Relaxed structures: Pm-3m NiAl(110) on Ia-3 In2O3(110)

6 cells of NiAl(110) on 1 of In2O3(110), with [001] along [1-1-1]; the film is strained by +2.5% and +2.5% in the plane and −1.2% along its normal. The learned potential PET-MAD placed the film on the substrate, for up to three pairs of terminations. DFT then relaxed up to 6 Å on each side of the interface, with the rest of the substrate held and the rest of the film rigid, and the same atoms of each slab alone.

The interface (36 Al, 48 In, 36 Ni and 72 O atoms), relaxed in r2SCAN+rVV10:
192
Lattice="8.7904 0 0 -2.9301 8.2877 0 0 0 46.08" pbc="T T F"
O 5.238 4.043 6.998
O 7.971 2.082 7.056
O 3.271 1.745 7.228
O 2.665 6.654 7.227
In 1.256 2.319 7.296
In -1.455 4.167 7.418
In 1.458 8.286 7.41
O 0.714 4.318 7.51
O -2.014 6.248 7.53
In 4.649 6.015 7.587
In 4.574 2.972 8.739
O 0.418 7.234 8.924
O 5.415 0.959 8.983
O 0.979 1.196 9.02
In 1.666 5.467 9
In 7.533 1.316 9.073
O 3.728 4.884 9.229
O 4.901 7.501 9.223
O 6.699 3.355 9.305
In -1.678 7.342 9.32
O 0.862 4.142 10.519
O 3.621 2.295 10.579
In 4.191 0.141 10.656
O 6.532 5.861 10.823
In 1.471 2.06 10.917
In 4.378 6.213 10.883
O 2.234 6.554 10.918
In -1.255 3.996 11.132
O 8.112 1.843 11.151
O -0.832 8.263 11.204
In 1.661 5.041 12.424
O 5.007 0.755 12.505
O 5.007 7.531 12.501
O 3.887 4.938 12.565
In 4.199 2.83 12.665
In -1.662 6.974 12.665
O 1.973 2.9 12.825
O 6.29 3.239 12.765
O -0.429 5.159 12.828
In 7.129 1.175 12.905
O -0.69 8.175 14.136
O 1.973 6.181 14.2
In 4.199 6.355 14.219
O -0.429 2.224 14.395
In 4.395 0 14.459
In -1.465 4.144 14.459
O 6.29 6.064 14.523
In 1.661 1.933 14.7
O 3.887 2.107 14.719
O 6.55 0.113 14.782
In -1.269 7.113 16.013
O 6.29 3.129 16.09
O 3.887 5.387 16.094
O -0.429 5.049 16.154
In 7.522 1.314 16.254
In 1.661 5.458 16.254
O 0.853 0.757 16.417
O 1.973 3.35 16.353
O 0.853 7.533 16.413
In 4.199 3.247 16.494
O 3.783 8.286 17.725
In 7.129 4.283 17.807
O -2.24 6.439 17.788
O 3.62 1.735 17.984
In 1.465 2.072 18.048
In 4.395 6.216 18.048
O -0.69 2.408 18.112
O 2.24 5.992 18.307
In 1.661 8.149 18.288
O 5.007 4.146 18.371
In 7.522 0.897 19.602
O 0.957 0.794 19.742
O 2.077 3.387 19.679
O -0.853 4.899 19.682
In 4.199 2.83 19.842
In -1.662 6.974 19.842
O 0.429 7.383 19.942
O 5.431 1.015 20.006
O 4.903 7.044 20.002
In 1.269 5.319 20.083
O 5.17 4.031 21.313
O 7.833 2.037 21.377
In 1.269 2.211 21.396
In 4.395 0 21.637
In -1.465 4.144 21.637
O 2.501 6.368 21.573
O 3.36 1.92 21.7
In 4.592 6.077 21.877
O -1.973 6.25 21.896
O 0.69 4.257 21.96
In 4.593 2.972 23.165
O 5.418 0.914 23.329
O 0.956 1.256 23.263
O 0.408 7.266 23.266
In 7.507 1.273 23.368
In 1.676 5.454 23.439
O 6.707 3.398 23.547
O 3.8 4.891 23.632
O 4.909 7.457 23.581
In -1.684 7.406 23.66
In 4.144 0.133 24.934
O 3.586 2.275 24.933
O 0.889 4.268 25.052
In 1.441 2.122 25.2
O 6.593 5.904 25.243
O 2.273 6.611 25.23
In -1.198 4.034 25.337
In 4.374 6.144 25.306
O 8.086 1.871 25.363
O 2.014 0.028 25.544
O 6.192 3.448 26.826
O 4.923 0.666 26.874
In 4.117 2.729 26.949
O 4.786 7.539 26.898
O 3.724 4.846 27.039
In 1.578 5.566 26.996
In -1.758 7.038 27.013
In 7.046 1.365 27.079
O 1.931 2.565 27.252
O -0.233 4.175 27.583
Al 0.763 2.996 28.492
Al 6.962 4.045 28.46
Al 4.404 0.195 28.64
Al 4.387 7.557 28.734
Al 4.125 4.668 28.907
Ni -0.112 6.626 29.06
Al 1.28 0.223 29.344
Ni 2.988 2.161 29.28
Ni 5.53 2.301 29.335
Ni 6.156 6.133 29.302
Ni 2.389 6.363 29.292
Ni 7.994 1.527 29.351
Ni 5.723 0.154 30.925
Ni -0.238 4.253 30.874
Ni 2.606 4.279 30.932
Ni 2.921 0.211 31.049
Ni 5.773 4.339 30.982
Al 1.19 2.207 31.055
Al 4.146 6.282 31.055
Al 4.214 2.299 31.21
Al 1.198 6.35 31.202
Al -1.494 6.406 31.23
Ni 5.566 8.247 31.16
Al 7.068 2.266 31.259
Al 1.23 4.293 33.03
Al 4.183 4.319 33.034
Al 7.09 0.146 33.091
Al 1.29 0.17 33.063
Al 4.245 0.178 33.075
Ni -0.173 2.206 33.123
Ni 2.695 2.259 33.076
Al 7.161 4.326 33.066
Ni 2.736 6.351 33.1
Ni 5.637 6.363 33.058
Ni 5.652 2.269 33.156
Ni -0.158 6.436 33.195
Ni 2.735 0.165 35.086
Ni 5.665 0.165 35.086
Ni 8.595 0.165 35.086
Al 1.27 2.236 35.075
Al 4.2 2.236 35.075
Al 7.13 2.236 35.075
Ni -0.196 4.308 35.086
Ni 2.735 4.308 35.086
Ni 5.665 4.308 35.086
Al -1.66 6.38 35.075
Al 1.27 6.38 35.075
Al 4.2 6.38 35.075
Ni -0.196 2.239 37.027
Ni 2.734 2.239 37.027
Ni 5.664 2.239 37.027
Ni -0.196 6.383 37.027
Ni 2.734 6.383 37.027
Ni 5.664 6.383 37.027
Al 1.268 0.165 37.078
Al 4.198 0.165 37.078
Al 7.128 0.165 37.078
Al 1.268 4.309 37.078
Al 4.198 4.309 37.078
Al 7.128 4.309 37.078
Ni 2.734 0.168 38.966
Ni 5.665 0.168 38.966
Ni 8.595 0.168 38.966
Ni -0.196 4.312 38.966
Ni 2.734 4.312 38.966
Ni 5.665 4.312 38.966
Al 1.268 2.24 39.087
Al 4.198 2.24 39.087
Al 7.128 2.24 39.087
Al -1.662 6.384 39.087
Al 1.268 6.384 39.087
Al 4.198 6.384 39.087

The strained slab of Pm-3m NiAl(110) alone (36 Al and 36 Ni atoms), relaxed in r2SCAN+rVV10:
72
Lattice="8.7904 0 0 -2.9301 8.2877 0 0 0 23.04" pbc="T T F"
Al 1.262 0.203 6.517
Al 4.192 0.203 6.517
Al 7.122 0.203 6.517
Al 1.261 4.347 6.517
Al 4.192 4.347 6.517
Al 7.122 4.347 6.517
Ni -0.204 2.275 6.659
Ni 2.727 2.275 6.659
Ni 5.657 2.275 6.659
Ni -0.203 6.419 6.659
Ni 2.727 6.419 6.659
Ni 5.657 6.419 6.659
Al 1.262 2.275 8.536
Al 4.192 2.275 8.536
Al 7.122 2.275 8.537
Al -1.668 6.419 8.536
Al 1.262 6.418 8.537
Al 4.192 6.418 8.536
Ni 2.727 0.203 8.566
Ni 5.657 0.202 8.566
Ni 8.587 0.202 8.566
Ni -0.203 4.346 8.566
Ni 2.727 4.346 8.566
Ni 5.657 4.346 8.566
Al 1.262 0.203 10.532
Al 4.192 0.203 10.532
Al 7.122 0.203 10.532
Ni -0.203 2.275 10.525
Ni 2.727 2.274 10.525
Ni 5.657 2.275 10.525
Al 1.262 4.347 10.532
Al 4.192 4.347 10.532
Al 7.122 4.347 10.532
Ni -0.203 6.419 10.525
Ni 2.727 6.418 10.525
Ni 5.657 6.419 10.525
Ni 2.727 0.205 12.521
Ni 5.657 0.205 12.521
Ni 8.587 0.205 12.521
Al 1.262 2.276 12.509
Al 4.193 2.276 12.509
Al 7.123 2.276 12.509
Ni -0.203 4.349 12.521
Ni 2.727 4.349 12.521
Ni 5.657 4.349 12.521
Al -1.668 6.42 12.509
Al 1.262 6.42 12.509
Al 4.193 6.42 12.509
Al 1.26 0.205 14.512
Al 4.191 0.205 14.512
Al 7.121 0.205 14.512
Ni -0.204 2.279 14.461
Ni 2.727 2.279 14.461
Ni 5.657 2.279 14.461
Al 1.26 4.349 14.512
Al 4.191 4.349 14.512
Al 7.121 4.349 14.512
Ni -0.204 6.423 14.461
Ni 2.727 6.423 14.461
Ni 5.657 6.423 14.461
Ni 2.727 0.208 16.4
Ni 5.657 0.208 16.4
Ni 8.587 0.208 16.4
Ni -0.203 4.352 16.4
Ni 2.727 4.352 16.4
Ni 5.657 4.352 16.4
Al 1.261 2.28 16.521
Al 4.191 2.28 16.521
Al 7.121 2.28 16.521
Al -1.67 6.424 16.521
Al 1.261 6.424 16.521
Al 4.191 6.424 16.521

The interface (36 Al, 48 In, 36 Ni and 72 O atoms), relaxed in r2SCAN+rVV10:
192
Lattice="8.7904 0 0 -2.9301 8.2877 0 0 0 46.08" pbc="T T F"
O 0.902 1.306 7.079
O 0.32 7.02 7.071
O 5.418 1.057 7.179
O 3.664 4.838 7.249
In 4.798 3.086 7.295
O 6.845 3.385 7.325
In 1.691 5.518 7.345
In 7.545 1.299 7.379
O 5 7.516 7.369
In -1.684 7.495 7.517
In 4.213 0.156 8.695
O 0.865 4.147 8.659
O 3.604 2.319 8.815
O 6.551 5.867 8.947
In 4.423 6.233 8.935
In 1.469 2.082 8.993
O 2.29 6.598 9.091
In -1.246 4.022 9.243
O 2.134 0.012 9.346
O -0.659 1.901 9.377
O 5.002 0.757 10.635
In 1.678 5.042 10.58
O 5.015 7.529 10.639
O 3.889 4.952 10.655
In 4.196 2.835 10.842
In -1.663 6.976 10.805
O 6.278 3.258 10.907
O 1.969 2.919 10.97
O -0.416 5.165 10.956
In 7.112 1.171 11.066
O 1.973 6.181 12.333
O -0.69 8.175 12.269
In 4.199 6.355 12.352
O -0.429 2.224 12.529
In 4.395 0 12.593
In -1.465 4.144 12.593
O 6.29 6.064 12.656
In 1.661 1.933 12.833
O 6.55 0.113 12.916
O 3.887 2.107 12.852
In -1.269 7.113 14.146
O 6.29 3.129 14.223
O 3.887 5.387 14.227
O -0.429 5.049 14.287
In 7.522 1.314 14.387
In 1.661 5.458 14.387
O 1.973 3.35 14.487
O 0.853 7.533 14.547
O 0.853 0.757 14.55
In 4.199 3.247 14.628
In 7.129 4.283 15.941
O -2.24 6.439 15.922
O 3.783 8.286 15.858
O 3.62 1.735 16.118
In 1.465 2.072 16.181
O -0.69 2.408 16.245
In 4.395 6.216 16.181
O 2.24 5.992 16.441
In 1.661 8.149 16.422
O 5.007 4.146 16.505
In 7.522 0.897 17.735
O 2.077 3.387 17.812
O -0.853 4.899 17.816
O 0.957 0.794 17.876
In 4.199 2.83 17.976
In -1.662 6.974 17.976
O 5.431 1.015 18.139
O 4.903 7.044 18.135
O 0.429 7.383 18.075
In 1.269 5.319 18.216
O 5.17 4.031 19.447
O 7.833 2.037 19.51
In 1.269 2.211 19.529
O 2.501 6.368 19.706
In 4.395 0 19.77
O 3.36 1.92 19.834
In -1.465 4.144 19.77
In 4.592 6.077 20.011
O -1.973 6.25 20.03
O 0.69 4.257 20.093
In 4.592 2.969 21.324
O 0.957 1.243 21.404
O 0.429 7.272 21.401
O 5.431 0.905 21.465
In 7.522 1.314 21.564
In 1.661 5.458 21.564
O 6.713 3.389 21.724
O 3.783 4.901 21.728
O 4.903 7.494 21.664
In -1.661 7.391 21.805
O 0.844 4.137 23.032
In 4.185 0.146 23.127
O 3.678 2.277 23.137
In 1.483 2.05 23.334
In 4.389 6.226 23.322
O 6.525 5.902 23.361
O 2.238 6.578 23.433
O 8.107 1.827 23.622
In -1.268 4.016 23.579
O -0.866 8.269 23.658
In 1.66 5.046 24.86
O 3.889 4.926 24.968
O 4.895 7.515 25.085
O 4.945 0.706 25.154
In 4.274 2.855 25.191
O 2.051 2.951 25.221
In -1.727 7.005 25.207
O 6.371 3.226 25.257
O -0.419 5.206 25.326
In 7.065 1.163 25.372
O 2.044 0.131 26.46
In 4.149 6.239 26.621
O 1.984 6.087 26.728
O -0.4 1.926 26.827
In -1.28 4.079 26.936
In 1.125 8.105 26.93
In 1.684 2.153 27.059
O 6.189 5.857 27.071
O 4.224 2.534 27.372
O 6.416 0.76 27.806
Al 7.978 1.468 28.588
Al 2.136 5.701 28.623
Al 5.248 1.829 28.729
Al 5.607 5.712 28.884
Ni 3.749 3.858 28.981
Ni 3.825 7.482 28.996
Ni 0.929 3.627 29.126
Al -0.456 5.79 29.233
Ni -1.908 7.9 29.187
Ni 6.991 3.67 29.335
Ni 0.943 7.812 29.371
Al 2.467 1.575 29.451
Ni 3.852 5.737 30.808
Ni 0.666 1.613 30.937
Al 5.3 7.805 30.949
Ni 4.139 1.606 31.025
Ni 6.833 1.692 30.984
Al 2.44 3.711 31.03
Al 5.311 3.733 30.97
Ni -1.994 5.761 31.062
Ni 1.068 5.808 31.079
Al 2.541 7.852 31.067
Al -0.42 3.759 31.17
Al -0.561 7.844 31.162
Al -0.504 1.678 33.033
Al 2.422 1.65 32.955
Al 5.408 1.667 33.042
Ni 3.914 3.697 32.992
Ni 6.797 3.769 33.034
Al -0.479 5.815 33.045
Al 2.498 5.806 33.019
Al 5.317 5.796 32.991
Ni -2.033 7.862 33.01
Ni 1.013 7.887 33.03
Ni 3.937 7.905 33.044
Ni 1.039 3.763 33.056
Ni 0.981 1.663 35.017
Ni 3.912 1.663 35.017
Ni 6.842 1.663 35.017
Al -0.483 3.735 35.006
Al 2.447 3.735 35.006
Al 5.377 3.735 35.006
Ni -1.949 5.807 35.017
Ni 0.981 5.807 35.017
Ni 3.912 5.807 35.017
Al -0.483 7.878 35.006
Al 2.447 7.878 35.006
Al 5.377 7.878 35.006
Al -0.485 1.663 37.009
Al 2.445 1.663 37.009
Al 5.375 1.663 37.009
Ni 0.981 3.737 36.958
Ni 3.911 3.737 36.958
Ni 6.841 3.737 36.958
Al -0.485 5.807 37.009
Al 2.445 5.807 37.009
Al 5.375 5.807 37.009
Ni -1.949 7.881 36.958
Ni 0.981 7.881 36.958
Ni 3.911 7.881 36.958
Ni 0.981 1.666 38.897
Ni 3.912 1.666 38.897
Ni 6.842 1.666 38.897
Ni -1.949 5.81 38.897
Ni 0.981 5.81 38.897
Ni 3.912 5.81 38.897
Al -0.485 3.738 39.017
Al 2.445 3.738 39.017
Al 5.375 3.738 39.017
Al -0.485 7.882 39.017
Al 2.445 7.882 39.017
Al 5.375 7.882 39.017
